Relaxed point defects in GeSi2O6 (P42/mnm)

Each is one defect in a periodic cell, named by the atoms that it adds and removes. Nearby atoms may have rearranged, and its site needn't be the most stable one. Unless it was free, the lattice is the bulk crystal's, which may come from another functional.

Si in place of one O atom (Ge12O71Si25, charge +1, atomic moments summing to 0.5 μB), loosely relaxed in r2SCAN+rVV10:
108
Lattice="-4.2495 8.499 0 -4.2495 -4.2495 -8.2053 -4.2495 -4.2495 8.2053" pbc="T T T"
Si -6.432 -2.029 -6.76
Si -6.365 2.103 -6.796
O -7.546 3.456 -6.751
O -5.258 -3.335 -6.524
O -9.742 2.953 -5.553
O -5.56 -1.202 -5.499
Si -8.501 0.019 -5.46
O -7.22 1.284 -5.529
O -7.219 5.526 -5.46
Si -8.482 4.259 -5.438
O -5.045 -3.471 -4.068
Ge -6.366 -2.126 -4.08
O -7.689 -0.773 -4.1
O -3.446 -0.772 -4.094
O -9.27 0.797 -4.102
O -5.041 0.794 -4.109
Ge -10.608 2.138 -4.128
Ge -6.355 2.132 -4.095
O -7.703 3.45 -4.089
Si -8.492 -4.242 -2.743
O -7.217 -2.982 -2.66
O -9.732 -1.294 -2.689
O -5.513 -1.28 -2.661
Si -8.457 -0.008 -2.746
Si -4.252 0.019 -2.743
O -7.176 1.273 -2.67
O -3.061 1.361 -2.715
O -9.77 2.966 -2.681
O -5.506 2.991 -2.671
Si -8.496 4.24 -2.725
O -7.222 5.523 -2.666
O -9.244 0.847 -1.454
O -7.673 -5.14 -1.431
O -9.332 -3.379 -1.407
O -5.095 -3.422 -1.427
Si -6.352 -2.15 -1.367
Si -2.156 -2.151 -1.38
O -7.622 -0.874 -1.423
O -3.387 -0.829 -1.442
O -5.075 0.859 -1.416
Si -10.595 2.093 -1.415
Si -6.343 2.147 -1.375
O -7.647 3.388 -1.431
O -3.409 3.44 -1.414
O -5.098 5.117 -1.432
O -9.83 -5.608 -0.002
Ge -8.475 -4.266 -0.002
O -7.143 -2.938 -0.002
O -2.937 -2.935 -0.002
O -5.566 -1.357 -0.002
O -1.404 -1.355 -0.002
O -9.935 -1.147 -0.002
Ge -8.365 0.032 -0.002
Ge -4.261 -0.022 -0.002
Si -11.368 0.279 -0.002
Ge -0.754 0.328 -0.002
O -2.81 1.274 -0.002
O -7.106 1.357 -0.002
O -9.868 2.875 -0.002
O -5.563 2.941 -0.002
Ge -8.511 4.217 -0.002
Ge -4.264 4.306 -0.002
O -2.884 5.617 -0.002
O -7.673 -5.14 1.427
O -9.332 -3.379 1.403
O -5.095 -3.422 1.423
Si -6.352 -2.15 1.363
Si -2.156 -2.151 1.376
O -7.622 -0.874 1.418
O -3.387 -0.829 1.438
O -9.244 0.848 1.449
O -5.075 0.859 1.412
Si -10.595 2.093 1.411
Si -6.343 2.147 1.371
O -7.647 3.388 1.426
O -3.409 3.44 1.41
O -5.098 5.117 1.427
Si -8.492 -4.242 2.739
O -7.217 -2.982 2.656
O -9.732 -1.294 2.684
O -5.512 -1.28 2.657
Si -8.457 -0.008 2.742
Si -4.252 0.019 2.739
O -7.176 1.273 2.666
O -3.061 1.361 2.711
O -9.771 2.967 2.677
O -5.506 2.991 2.667
Si -8.496 4.24 2.721
O -7.223 5.523 2.662
O -5.045 -3.471 4.064
Ge -6.366 -2.126 4.076
O -7.689 -0.773 4.096
O -3.446 -0.772 4.09
O -9.27 0.797 4.098
O -5.041 0.794 4.105
Ge -10.608 2.138 4.123
Ge -6.355 2.132 4.09
O -7.703 3.45 4.084
Si -8.483 4.259 5.434
O -5.56 -1.202 5.495
Si -8.501 0.019 5.456
O -7.22 1.284 5.525
O -9.742 2.953 5.549
O -7.219 5.526 5.456
O -5.258 -3.335 6.52
O -7.546 3.456 6.747
Si -6.432 -2.029 6.756
Si -6.365 2.103 6.791

Si in place of one O atom (Ge12O71Si25, charge +5, atomic moments summing to 0.5 μB), loosely relaxed in r2SCAN+rVV10:
108
Lattice="-4.2495 8.499 0 -4.2495 -4.2495 -8.2053 -4.2495 -4.2495 8.2053" pbc="T T T"
O -7.549 3.606 -6.97
O -5.079 -3.299 -6.753
Si -6.324 1.953 -6.79
O -9.706 3.002 -5.596
Si -4.225 -4.162 -5.45
O -2.935 -2.91 -5.539
O -5.541 -1.243 -5.526
O -7.279 1.309 -5.543
Si -4.259 -0.001 -5.426
Ge -6.339 -6.327 -4.16
O -5.021 -3.428 -4.108
Ge -6.381 -2.12 -4.107
O -7.729 -0.793 -4.125
O -3.441 -0.774 -4.084
O -9.322 0.782 -4.097
O -5.068 0.794 -4.09
Ge -6.414 2.112 -4.089
O -7.675 3.505 -4.138
Si -8.512 -0.058 -2.792
Si -8.453 4.291 -2.754
O -7.222 -2.993 -2.679
O -2.971 -2.945 -2.678
O -5.523 -1.292 -2.67
Si -4.259 0.012 -2.719
O -2.981 1.3 -2.665
O -9.698 2.993 -2.733
O -5.554 2.968 -2.684
Si -4.299 4.241 -2.73
O -9.809 -1.295 -2.647
O -7.315 1.286 -2.641
Si -6.337 -6.173 -1.51
O -7.658 -0.87 -1.483
O -7.657 -5.116 -1.431
O -9.322 -3.428 -1.437
O -5.098 -3.437 -1.427
Si -6.333 -2.178 -1.388
Si -2.17 -2.144 -1.381
O -3.399 -0.835 -1.422
O -5.124 0.853 -1.427
Si -6.358 2.155 -1.384
Si -2.187 2.211 -1.386
O -7.658 3.41 -1.431
O -3.432 3.438 -1.427
O -5.133 5.101 -1.433
O -9.536 0.768 -1.243
O -5.715 -5.634 -0.002
O -9.853 -5.541 -0.002
Ge -8.485 -4.26 -0.002
O -7.171 -2.922 -0.002
O -2.943 -2.909 -0.002
O -9.78 -1.357 -0.002
O -5.623 -1.328 -0.002
Ge -8.137 -0.04 -0.002
Ge -4.263 0.012 -0.002
Ge -0.455 0.031 -0.002
Si -10.679 0.067 -0.002
O -2.885 1.339 -0.002
O -7.163 1.406 -0.002
O -5.589 2.925 -0.002
Ge -8.459 4.266 -0.002
Ge -4.302 4.266 -0.002
O -2.897 5.595 -0.002
O -5.627 7.084 -0.002
O -9.537 0.768 1.238
O -7.657 -5.116 1.427
O -9.321 -3.428 1.433
O -5.098 -3.437 1.423
Si -6.332 -2.178 1.384
Si -2.17 -2.144 1.376
O -3.398 -0.835 1.418
O -5.124 0.853 1.423
Si -6.358 2.155 1.38
Si -2.188 2.211 1.382
O -7.658 3.41 1.426
O -3.432 3.438 1.423
O -5.133 5.101 1.428
Si -6.336 -6.174 1.506
O -7.658 -0.87 1.479
O -9.81 -1.295 2.643
O -7.315 1.286 2.637
O -7.222 -2.993 2.675
O -2.971 -2.945 2.674
O -5.523 -1.292 2.666
Si -4.259 0.012 2.715
O -2.982 1.3 2.661
O -9.698 2.993 2.728
O -5.554 2.968 2.68
Si -4.298 4.241 2.726
Si -8.453 4.291 2.75
Si -8.511 -0.058 2.788
O -5.02 -3.428 4.104
Ge -6.38 -2.121 4.103
O -7.729 -0.793 4.121
O -3.441 -0.774 4.08
O -9.322 0.781 4.093
O -5.068 0.794 4.086
Ge -6.413 2.112 4.085
O -7.674 3.505 4.134
Ge -6.339 -6.327 4.155
Si -4.225 -4.162 5.446
Si -4.259 -0.001 5.422
O -2.934 -2.91 5.535
O -5.541 -1.243 5.522
O -7.279 1.308 5.539
O -9.706 3.002 5.592
O -5.078 -3.299 6.749
Si -6.325 1.954 6.785
O -7.549 3.605 6.965

Si in place of one O atom (Ge12O71Si25, charge -1, atomic moments summing to 0.6 μB), loosely relaxed in r2SCAN+rVV10:
108
Lattice="-4.2495 8.499 0 -4.2495 -4.2495 -8.2053 -4.2495 -4.2495 8.2053" pbc="T T T"
Si -6.362 -2.145 -6.823
Si -6.355 2.1 -6.808
O -5.166 -3.39 -6.633
O -7.675 3.264 -6.621
O -5.562 -5.535 -5.546
O -5.54 -1.227 -5.527
O -7.188 1.224 -5.512
Si -4.276 -4.212 -5.444
O -7.218 5.513 -5.409
O -5.067 -3.46 -4.066
Ge -6.367 -2.097 -4.112
Ge -2.14 -2.117 -4.066
O -7.711 -0.78 -4.11
O -3.464 -0.754 -4.093
O -9.279 0.796 -4.126
O -5.049 0.815 -4.096
Ge -6.392 2.142 -4.099
O -7.738 3.455 -4.085
Si -8.488 -0.003 -2.755
Si -4.265 -4.248 -2.728
O -3.001 -2.979 -2.656
O -7.244 -2.896 -2.7
O -9.763 -1.28 -2.699
O -5.521 -1.25 -2.673
Si -4.252 0.026 -2.738
O -7.215 1.28 -2.675
O -3.02 1.321 -2.693
O -9.76 2.969 -2.721
O -5.533 2.984 -2.674
O -7.616 -4.926 -1.519
O -9.31 0.839 -1.47
Si -10.564 2.124 -1.473
O -9.359 -3.364 -1.422
O -5.121 -3.397 -1.443
Si -2.176 -2.151 -1.39
Si -6.378 -2.105 -1.379
O -7.649 -0.836 -1.429
O -3.409 -0.836 -1.432
O -5.102 0.864 -1.428
Si -6.384 2.136 -1.375
O -7.653 3.41 -1.441
O -3.412 3.403 -1.432
O -5.105 5.102 -1.433
Si -7.693 -6.984 -0.005
O -9.872 -5.546 -0.006
Ge -4.276 -4.254 -0.006
Ge -8.467 -4.239 -0.006
O -7.168 -2.873 -0.006
O -2.953 -2.923 -0.006
O -1.402 -1.398 -0.006
O -9.887 -1.293 -0.006
O -5.577 -1.324 -0.006
Ge -8.507 0.011 -0.006
Ge -4.25 0.017 -0.006
O -7.171 1.348 -0.006
O -2.903 1.332 -0.006
O -9.78 2.924 -0.006
O -5.599 2.925 -0.006
Ge -4.252 4.239 -0.006
O -2.948 5.621 -0.006
Ge -4.165 8.045 -0.005
O -9.359 -3.364 1.41
O -5.12 -3.397 1.431
Si -2.176 -2.151 1.379
Si -6.378 -2.105 1.368
O -7.649 -0.836 1.418
O -3.408 -0.836 1.421
O -5.102 0.864 1.416
Si -6.384 2.136 1.363
O -7.653 3.409 1.429
O -3.412 3.403 1.42
O -5.105 5.102 1.422
O -7.616 -4.926 1.508
O -9.31 0.839 1.459
Si -10.564 2.124 1.461
O -3.001 -2.98 2.644
Si -8.509 -4.191 2.747
Si -4.264 -4.249 2.716
O -7.243 -2.897 2.689
O -9.763 -1.28 2.687
O -5.521 -1.25 2.662
Si -8.488 -0.004 2.743
Si -4.252 0.026 2.726
O -7.215 1.28 2.664
O -3.02 1.321 2.682
O -9.76 2.968 2.709
O -5.533 2.984 2.662
Si -4.245 4.252 2.727
O -5.067 -3.461 4.055
Ge -6.367 -2.097 4.101
Ge -2.14 -2.117 4.055
O -7.711 -0.78 4.098
O -3.464 -0.754 4.082
O -9.279 0.796 4.115
O -5.049 0.815 4.085
Ge -6.392 2.141 4.087
O -7.738 3.454 4.074
Si -4.276 -4.212 5.432
Si -4.26 0.059 5.447
O -7.219 5.513 5.398
O -5.562 -5.535 5.535
O -5.54 -1.227 5.515
Si -8.494 0.002 5.467
O -7.188 1.224 5.5
O -5.167 -3.39 6.621
O -7.676 3.264 6.61
Si -6.362 -2.145 6.811
Si -6.355 2.1 6.797

Si in place of one O atom (Ge12O71Si25, charge -3, atomic moments summing to 0.9 μB), loosely relaxed in r2SCAN+rVV10:
108
Lattice="-4.2495 8.499 0 -4.2495 -4.2495 -8.2053 -4.2495 -4.2495 8.2053" pbc="T T T"
O -5.322 -3.531 -6.966
Si -6.378 2.131 -6.814
O -7.673 3.394 -6.8
Si -3.609 -2.382 -5.746
O -5.322 -1.453 -5.718
O -9.798 2.909 -5.556
O -7.321 1.36 -5.511
Si -4.383 -4.363 -5.432
Ge -6.386 -2.136 -4.067
O -7.763 -0.7 -4.102
O -9.356 0.804 -4.117
Ge -6.421 2.173 -4.092
O -7.706 3.489 -4.08
Ge -6.385 6.352 -4.116
O -5.23 -3.677 -3.978
O -3.512 -0.574 -3.981
O -5.16 0.836 -4.041
Si -4.275 -4.261 -2.698
Si -8.482 -4.222 -2.721
O -9.774 -1.263 -2.675
Si -8.525 0.036 -2.744
Si -4.306 0.032 -2.665
O -7.268 1.326 -2.657
O -3.025 1.346 -2.666
O -9.698 2.852 -2.672
O -5.541 2.996 -2.662
O -3.029 -2.981 -2.578
O -7.278 -2.93 -2.589
O -5.473 -1.269 -2.53
O -7.566 -5.164 -1.68
O -9.406 -3.406 -1.525
O -7.625 -0.807 -1.453
O -3.42 3.441 -1.453
Si -6.415 -6.397 -1.43
O -5.144 -3.452 -1.396
Si -10.59 -2.169 -1.379
Si -2.149 -2.123 -1.381
O -3.36 -0.791 -1.406
O -9.349 0.816 -1.417
O -5.145 0.874 -1.413
Si -6.387 2.143 -1.363
Si -2.171 2.116 -1.391
O -7.649 3.404 -1.401
O -5.11 5.097 -1.428
Si -6.369 -2.115 -1.341
O -11.419 1.306 -0.153
O -3.083 1.365 -0.051
O -1.49 2.821 -0.052
Ge -8.426 -4.364 0.027
Ge -4.256 -4.236 0.009
O -2.947 -2.899 -0.002
O -7.113 -2.761 0.032
O -9.817 -1.359 0.004
O -5.52 -1.303 0.021
Ge -8.454 -0.06 -0.027
Ge -4.261 0 0.006
O -7.169 1.353 0.001
O -9.818 2.904 -0.025
O -5.556 2.909 -0.002
Ge -4.233 4.261 -0.002
O -2.907 5.583 0.006
O -5.569 7.107 -0.026
Si -2.144 -2.135 1.335
Si -2.205 2.076 1.298
O -5.096 -3.397 1.441
Si -6.338 -2.086 1.373
O -3.393 -0.856 1.418
O -7.599 -0.82 1.449
O -9.242 0.785 1.399
O -5.146 0.828 1.43
Si -10.313 2.068 1.35
Si -6.36 2.129 1.362
O -7.563 3.451 1.388
O -5.129 5.08 1.415
O -3.385 3.445 1.459
O -9.437 -3.315 1.636
O -7.504 -5.028 1.92
O -3.042 1.272 2.582
O -9.498 2.937 2.636
O -2.993 -2.964 2.654
O -7.227 -2.839 2.711
O -5.482 -1.269 2.682
O -9.806 -1.198 2.697
Si -4.24 0.02 2.715
O -7.217 1.3 2.676
O -5.514 2.969 2.664
Si -8.449 4.252 2.729
Si -4.272 4.281 2.743
Si -8.502 -4.031 2.834
Si -8.457 -0.012 2.756
O -5.044 -3.483 4.091
Ge -6.334 -2.108 4.125
Ge -2.172 -2.119 4.108
O -7.681 -0.774 4.114
O -3.449 -0.761 4.062
O -9.262 0.768 4.104
O -5.035 0.793 4.085
Ge -6.354 2.13 4.106
O -7.655 3.481 4.105
O -5.524 -1.284 5.528
Si -8.505 0.018 5.471
O -7.251 1.3 5.509
O -9.776 2.936 5.511
Si -8.507 4.213 5.456
O -7.227 5.457 5.481
O -5.144 -3.451 6.724
O -7.658 3.359 6.754
Ge -8.487 4.249 8.162

Ge in place of one O atom (Ge13O71Si24, charge +2), loosely relaxed in r2SCAN+rVV10:
108
Lattice="-4.2495 8.499 0 -4.2495 -4.2495 -8.2053 -4.2495 -4.2495 8.2053" pbc="T T T"
Si -6.355 2.086 -6.797
Si -6.42 -2.01 -6.745
O -7.563 3.415 -6.699
O -5.234 -3.316 -6.512
O -5.553 -1.193 -5.493
Si -8.504 0.009 -5.457
O -7.212 1.265 -5.524
O -9.75 2.958 -5.547
O -7.19 5.546 -5.538
Si -8.485 4.251 -5.436
O -5.02 -3.446 -4.075
Ge -6.365 -2.121 -4.075
O -7.696 -0.777 -4.097
O -3.445 -0.782 -4.098
O -9.283 0.796 -4.098
O -5.034 0.795 -4.1
Ge -10.608 2.135 -4.125
Ge -6.359 2.126 -4.094
O -7.686 3.47 -4.093
O -7.212 -2.989 -2.658
O -9.728 -1.303 -2.686
O -5.515 -1.275 -2.655
Si -8.473 -0.011 -2.746
Si -4.246 0.021 -2.738
O -7.199 1.277 -2.664
O -3.045 1.356 -2.715
O -9.743 2.999 -2.708
O -5.513 2.984 -2.67
Si -8.475 4.264 -2.732
O -7.221 5.526 -2.675
O -7.643 -5.153 -1.417
O -9.32 -3.403 -1.416
O -5.092 -3.417 -1.426
Si -6.36 -2.143 -1.368
O -7.638 -0.859 -1.426
O -3.38 -0.833 -1.434
O -9.305 0.862 -1.435
O -5.07 0.862 -1.412
Si -6.351 2.143 -1.373
Si -10.527 2.192 -1.45
O -7.652 3.396 -1.43
O -3.413 3.426 -1.413
O -5.1 5.108 -1.438
Si -6.399 6.334 -1.389
O -9.826 -5.602 -0.002
Ge -8.472 -4.261 -0.002
O -7.147 -2.934 -0.001
O -5.581 -1.354 -0.001
O -9.889 -1.237 -0.004
Ge -8.397 0.021 -0.003
Ge -4.282 -0.035 -0.002
Ge -11.489 0.269 -0.005
Ge -0.919 0.315 -0.001
O -2.765 1.236 -0.002
O -7.129 1.353 -0.002
O -9.861 2.879 -0.002
O -5.573 2.938 -0.002
Ge -8.484 4.248 -0.003
Ge -4.268 4.297 -0.002
O -7.181 5.563 -0.002
O -2.891 5.601 -0.002
O -5.644 7.097 -0.002
O -7.642 -5.154 1.411
O -9.32 -3.403 1.412
O -5.092 -3.418 1.421
Si -6.36 -2.144 1.365
O -7.64 -0.858 1.422
O -3.379 -0.833 1.431
O -9.311 0.865 1.427
O -5.07 0.862 1.409
Si -6.352 2.142 1.368
Si -10.523 2.197 1.448
O -7.652 3.395 1.426
O -3.414 3.426 1.408
O -5.1 5.107 1.434
Si -6.399 6.333 1.386
Si -8.492 -4.239 2.749
O -7.212 -2.989 2.655
O -9.728 -1.302 2.682
O -5.516 -1.275 2.651
Si -8.475 -0.011 2.741
Si -4.246 0.022 2.735
O -7.201 1.278 2.66
O -3.047 1.357 2.711
O -9.742 3.001 2.706
O -5.514 2.984 2.666
Si -8.473 4.266 2.728
O -7.22 5.526 2.671
O -5.019 -3.445 4.072
Ge -6.366 -2.12 4.072
O -7.697 -0.776 4.093
O -3.444 -0.782 4.094
O -9.283 0.796 4.093
O -5.035 0.794 4.096
Ge -10.611 2.134 4.122
Ge -6.359 2.126 4.09
O -7.686 3.47 4.089
Si -8.486 4.251 5.431
O -5.554 -1.192 5.489
Si -8.503 0.009 5.454
Si -4.241 0.01 5.453
O -7.213 1.265 5.52
O -9.752 2.958 5.542
O -7.19 5.544 5.532
O -5.232 -3.315 6.509
Si -6.419 -2.01 6.741
O -7.564 3.414 6.695
Si -6.353 2.085 6.793

Ge in place of one O atom (Ge13O71Si24, charge +4), loosely relaxed in r2SCAN+rVV10:
108
Lattice="-4.2495 8.499 0 -4.2495 -4.2495 -8.2053 -4.2495 -4.2495 8.2053" pbc="T T T"
O -5.008 -3.421 -6.685
O -7.618 3.42 -6.735
Ge -3.951 -2.289 -5.489
O -5.514 -1.31 -5.525
O -7.231 1.294 -5.53
O -9.876 2.866 -5.537
Si -8.627 3.835 -5.458
O -5.004 -3.458 -4.193
O -3.457 -0.799 -4.178
Ge -6.526 -2.115 -4.068
O -7.733 -0.761 -4.118
O -9.316 0.799 -4.1
O -5.019 0.8 -4.092
Ge -6.353 2.112 -4.091
O -7.694 3.458 -4.123
O -5.526 -5.512 -2.718
O -7.219 -3.013 -2.662
O -2.949 -2.946 -2.725
O -9.771 -1.282 -2.673
O -5.522 -1.308 -2.721
Si -8.516 0.011 -2.73
Si -4.258 -0.006 -2.707
O -2.951 1.246 -2.684
O -7.224 1.281 -2.681
O -5.512 2.966 -2.677
Si -8.47 4.249 -2.717
O -5.069 -3.392 -1.458
O -7.637 -0.864 -1.453
O -7.623 3.42 -1.451
O -7.643 -5.114 -1.418
O -9.351 -3.416 -1.431
Si -6.365 -2.144 -1.371
Si -2.107 -2.103 -1.36
O -3.399 -0.86 -1.441
O -5.101 0.828 -1.433
O -9.347 0.853 -1.423
Si -10.602 2.142 -1.399
Si -6.368 2.119 -1.369
Si -2.119 2.103 -1.366
O -3.387 3.387 -1.41
O -5.098 5.105 -1.445
O -9.769 2.957 -0.074
O -9.829 -5.614 0.047
Ge -8.516 -4.252 -0.031
O -7.152 -2.948 0.01
O -2.906 -2.902 -0.028
O -5.574 -1.355 -0.021
O -9.826 -1.337 0.008
O -1.321 -1.314 0.028
Ge -12.701 -0.006 -0.014
Ge -8.464 -0.038 -0.025
Ge -4.262 -0.015 -0.002
O -7.174 1.333 -0.004
O -2.909 1.308 0.004
O -5.578 2.907 -0.004
Ge -8.447 4.284 -0.02
Ge -4.271 4.268 -0.013
O -2.914 5.591 0.013
O -11.367 1.37 0.056
Si -10.339 2.153 1.24
Si -2.18 -2.164 1.337
Si -6.328 -2.115 1.347
Si -2.282 2.171 1.334
O -9.334 -3.402 1.427
O -5.094 -3.422 1.417
Si -10.599 -2.139 1.365
O -7.627 -0.858 1.415
O -3.403 -0.859 1.422
O -5.093 0.839 1.424
Si -6.367 2.115 1.364
O -7.655 3.395 1.414
O -3.418 3.434 1.441
O -5.122 5.1 1.419
O -7.651 -5.112 1.493
O -9.354 0.812 1.454
O -9.746 2.942 2.649
Si -8.441 -3.971 2.743
O -3 -2.997 2.661
O -7.171 -2.921 2.669
O -9.741 -1.306 2.676
O -5.506 -1.283 2.667
Si -8.431 -0.042 2.734
Si -4.273 -0.023 2.727
O -7.22 1.269 2.67
O -2.977 1.276 2.66
O -5.533 2.97 2.67
Si -8.459 4.265 2.727
Si -4.305 4.266 2.731
O -5.033 -3.474 4.102
Ge -2.203 -2.187 4.127
Ge -6.319 -2.105 4.125
O -7.677 -0.807 4.113
O -3.462 -0.804 4.099
O -9.268 0.742 4.08
O -5.029 0.78 4.102
Ge -6.366 2.115 4.104
O -7.713 3.452 4.106
Ge -10.405 2.127 4.167
Si -8.465 -0.032 5.49
Si -4.261 -0.02 5.469
O -7.225 1.272 5.534
Si -8.472 4.261 5.481
O -5.493 -5.493 5.568
O -2.981 -2.98 5.564
O -5.507 -1.291 5.558
O -5.071 -3.398 6.806
Si -6.367 2.118 6.833
O -7.626 3.409 6.787

Ge in place of one O atom (Ge13O71Si24, charge -2), loosely relaxed in r2SCAN+rVV10:
108
Lattice="-4.2495 8.499 0 -4.2495 -4.2495 -8.2053 -4.2495 -4.2495 8.2053" pbc="T T T"
O -7.65 3.327 -6.683
O -5.242 -3.443 -6.618
Si -4.255 -4.216 -5.457
O -5.523 -1.259 -5.544
O -7.206 1.247 -5.53
O -9.777 2.939 -5.549
O -7.214 5.532 -5.399
O -5.062 -3.467 -4.073
Ge -6.354 -2.085 -4.12
O -7.697 -0.754 -4.113
O -9.297 0.776 -4.123
O -5.072 0.789 -4.089
Ge -6.39 2.132 -4.108
O -7.694 3.478 -4.106
Ge -2.136 -2.109 -4.049
O -3.455 -0.75 -4.043
Si -8.483 -4.187 -2.766
O -9.65 2.921 -2.767
O -7.271 -2.832 -2.729
O -9.746 -1.302 -2.68
O -5.519 -1.257 -2.665
Si -8.49 -0.007 -2.746
Si -4.265 0.019 -2.722
O -7.233 1.291 -2.676
O -3.056 1.334 -2.693
O -5.535 2.969 -2.679
Si -8.488 4.256 -2.739
Si -4.261 4.252 -2.735
O -2.993 -2.973 -2.644
O -7.413 -4.881 -1.73
O -5.116 -3.402 -1.459
O -9.329 0.834 -1.463
Si -10.542 2.192 -1.516
O -9.32 -3.424 -1.414
Si -10.579 -2.175 -1.378
Si -6.398 -2.128 -1.377
Si -2.159 -2.141 -1.376
O -7.642 -0.823 -1.416
O -3.409 -0.844 -1.429
O -5.131 0.844 -1.423
Si -6.388 2.137 -1.372
Si -2.175 2.094 -1.376
O -7.626 3.429 -1.442
O -3.455 3.399 -1.448
O -5.117 5.095 -1.421
Ge -7.696 -6.777 -0.001
Ge -8.374 -4.461 -0.001
Ge -4.26 -4.232 0
O -7.162 -2.917 0
O -2.952 -2.909 0
O -5.583 -1.354 0
O -9.851 -1.328 0
Ge -8.518 0.017 0
Ge -4.282 -0.019 0
O -2.977 1.278 0
O -7.186 1.361 0
O -9.727 2.943 0
O -5.594 2.914 0
O -1.591 2.944 0
Ge -4.246 4.238 0
O -2.921 5.586 0
O -5.631 7.108 0
Ge -4.254 8.245 0
O -9.32 -3.425 1.414
Si -10.579 -2.175 1.378
Si -6.398 -2.128 1.377
Si -2.159 -2.141 1.376
O -7.642 -0.823 1.415
O -3.409 -0.844 1.428
O -5.131 0.844 1.422
Si -6.388 2.137 1.372
Si -2.175 2.094 1.376
O -7.626 3.429 1.441
O -3.455 3.399 1.448
O -5.117 5.095 1.421
O -5.116 -3.402 1.459
O -9.329 0.834 1.463
Si -10.541 2.193 1.517
O -7.412 -4.881 1.73
O -2.993 -2.973 2.644
O -7.271 -2.832 2.729
O -9.745 -1.302 2.679
O -5.518 -1.257 2.664
Si -8.49 -0.007 2.746
Si -4.265 0.019 2.722
O -7.233 1.291 2.676
O -3.056 1.334 2.692
O -5.535 2.969 2.678
Si -8.488 4.256 2.739
Si -4.261 4.252 2.735
Si -8.483 -4.187 2.765
O -9.648 2.921 2.768
Ge -2.136 -2.109 4.048
O -3.455 -0.75 4.043
O -5.062 -3.466 4.073
Ge -6.354 -2.085 4.119
O -7.697 -0.754 4.112
O -9.297 0.776 4.123
O -5.072 0.79 4.089
Ge -6.39 2.132 4.107
O -7.694 3.478 4.106
O -7.214 5.532 5.399
Si -4.255 -4.216 5.457
O -5.523 -1.258 5.544
O -7.206 1.247 5.529
O -9.777 2.939 5.549
O -5.242 -3.443 6.617
O -7.65 3.327 6.683

Ge in place of one O atom (Ge13O71Si24, charge -4), loosely relaxed in r2SCAN+rVV10:
108
Lattice="-4.2495 8.499 0 -4.2495 -4.2495 -8.2053 -4.2495 -4.2495 8.2053" pbc="T T T"
O -5.315 -3.395 -6.998
O -7.727 3.265 -6.816
O -5.65 -0.909 -5.955
O -7.229 1.27 -5.559
O -9.839 2.86 -5.557
Ge -3.667 -2.627 -5.522
Si -8.543 3.858 -5.286
Ge -6.025 -2.128 -4.186
O -7.787 -0.731 -4.11
O -9.346 0.825 -4.105
O -5.063 0.776 -4.113
Ge -6.329 2.045 -4.095
Ge -6.356 6.338 -4.071
O -3.346 -0.523 -4.013
O -7.693 3.23 -3.96
O -5.212 -3.965 -3.914
Si -8.493 -0.008 -2.754
Si -8.422 -4.166 -2.731
O -9.809 -1.256 -2.674
Si -4.227 0.034 -2.699
O -2.989 1.385 -2.66
O -5.517 2.966 -2.666
O -7.23 -2.951 -2.587
O -7.191 1.23 -2.631
O -9.787 2.809 -2.566
Si -8.514 4.151 -2.633
O -3.038 -3.033 -2.515
O -5.392 -1.203 -2.419
O -9.367 -3.349 -1.458
O -3.407 3.457 -1.452
O -7.658 -5.087 -1.431
O -5.137 -3.48 -1.372
Si -6.361 -2.097 -1.388
Si -2.162 -2.14 -1.357
O -7.662 -0.84 -1.43
O -3.299 -0.765 -1.386
O -9.352 0.799 -1.426
O -5.066 0.914 -1.407
Si -10.67 2.067 -1.356
Si -6.363 2.106 -1.362
O -7.657 3.335 -1.371
O -5.109 5.094 -1.44
O -9.864 -5.51 -0.109
O -11.424 1.295 -0.081
O -3.006 1.449 -0.076
Ge -4.268 -4.262 0.028
Ge -8.524 -4.157 -0.035
O -2.945 -2.931 0.016
O -7.152 -2.816 -0.023
O -9.891 -1.281 -0.023
O -5.554 -1.304 0.034
Ge -8.494 -0.017 -0.009
Ge -4.231 0.027 0.002
Ge -0.046 0.018 0.017
O -7.155 1.323 0.009
O -9.798 2.861 -0.016
O -5.607 2.925 -0.01
Ge -4.279 4.273 -0.015
O -2.906 5.563 -0.026
O -5.587 7.1 -0.004
O -7.536 -4.828 1.294
Si -2.167 -2.163 1.348
Si -10.627 -2.118 1.35
Si -2.181 2.192 1.298
O -5.09 -3.376 1.426
O -9.265 -3.174 1.363
Si -6.359 -2.095 1.366
O -3.395 -0.858 1.414
O -7.643 -0.831 1.437
O -9.306 0.839 1.429
O -5.13 0.852 1.413
Si -6.373 2.125 1.363
Si -10.529 2.172 1.354
O -7.614 3.419 1.419
O -3.525 3.402 1.385
O -5.144 5.087 1.428
O -3.026 1.295 2.527
O -9.66 3.036 2.632
Si -8.481 -4.273 2.681
Si -4.247 -4.243 2.74
O -3.02 -2.977 2.683
O -7.201 -2.904 2.669
O -9.816 -1.23 2.689
O -5.487 -1.247 2.674
Si -8.493 -0.005 2.741
Si -4.195 0.072 2.713
O -7.215 1.284 2.674
O -5.558 2.98 2.67
Si -4.258 4.241 2.748
O -5.043 -3.463 4.114
Ge -6.345 -2.109 4.094
O -7.681 -0.796 4.093
O -3.437 -0.758 4.098
O -9.196 0.773 4.128
O -5.011 0.821 4.095
Ge -6.365 2.129 4.102
O -7.707 3.465 4.118
Ge -2.185 -2.139 4.152
Si -4.29 -4.272 5.481
O -3.035 -3.003 5.54
O -5.499 -1.236 5.505
Si -8.485 -0.011 5.466
O -7.219 1.289 5.526
O -9.767 2.928 5.552
O -5.144 -3.419 6.741
Si -6.369 -2.072 6.799
Si -6.4 2.148 6.828
O -7.696 3.385 6.779
